Relaxed point defects in Ca2Al2Te2S3 (P-3m1)

Each is one defect in a periodic cell, named by the atoms that it adds and removes. Nearby atoms may have rearranged, and its site needn't be the most stable one. Unless it was free, the lattice is the bulk crystal's, which may come from another functional.

One S vacancy (Al14Ca14S20Te14), relaxed in r2SCAN:
62
Lattice="-8.2478 -7.1428 0 18.5575 3.5714 0 8.2478 7.1428 16.905" pbc="T T T"
Ca -4.125 -4.762 1.609
Ca 0.001 -4.762 1.609
Ca 2.063 -1.189 1.607
Ca 6.187 -1.192 1.607
Ca 10.31 -1.19 1.603
Ca 12.37 2.381 1.607
Ca 16.495 2.382 1.609
S 0.002 -2.377 3.073
S 4.124 -2.381 3.074
S 8.25 -2.379 3.074
S 2.059 1.191 3.074
S 6.188 1.187 3.073
S 10.311 1.188 3.074
S 14.43 1.19 3.073
Al 0.001 -2.379 5.243
Al 4.124 -2.381 5.244
Al 2.058 1.192 5.243
Al 6.187 1.188 5.243
Al 10.31 1.186 5.243
Al 14.431 1.19 5.243
Al 16.499 4.764 5.243
Te 2.062 -1.188 6.463
Te 6.188 -1.192 6.463
Te 10.31 -1.19 6.467
Te 4.124 2.379 6.459
Te 8.249 2.381 6.459
Te 12.369 2.38 6.463
Te 16.494 2.382 6.459
Te 6.181 1.187 10.429
Te 14.433 1.196 10.429
Te 8.253 4.76 10.429
Te 12.372 4.762 10.428
Te 10.307 1.059 10.573
Te 1.95 1.259 10.573
Te 16.611 4.825 10.573
Al 2.068 -1.159 11.625
Al 4.104 2.366 11.623
Al 8.27 2.371 11.623
Al 12.342 2.37 11.625
Al 16.493 2.405 11.623
Al 14.458 5.932 11.625
Al 18.558 5.952 12.33
S 4.109 2.394 13.803
S 8.244 2.362 13.803
S 12.375 2.37 13.805
S 16.514 2.387 13.803
S 10.299 5.955 13.805
S 14.441 5.961 13.805
Ca 12.372 4.762 15.246
Ca 2.09 1.173 15.255
Ca 6.176 1.199 15.251
Ca 8.246 4.749 15.251
Ca 16.466 4.746 15.255
Ca 22.694 8.338 15.251
Ca 18.558 8.366 15.255
S 18.559 3.601 16.843
S 16.521 7.127 16.843
S 20.593 7.129 16.843
S 6.186 3.571 16.897
S 10.311 3.562 16.886
S 14.441 3.577 16.886
S 12.363 7.146 16.886
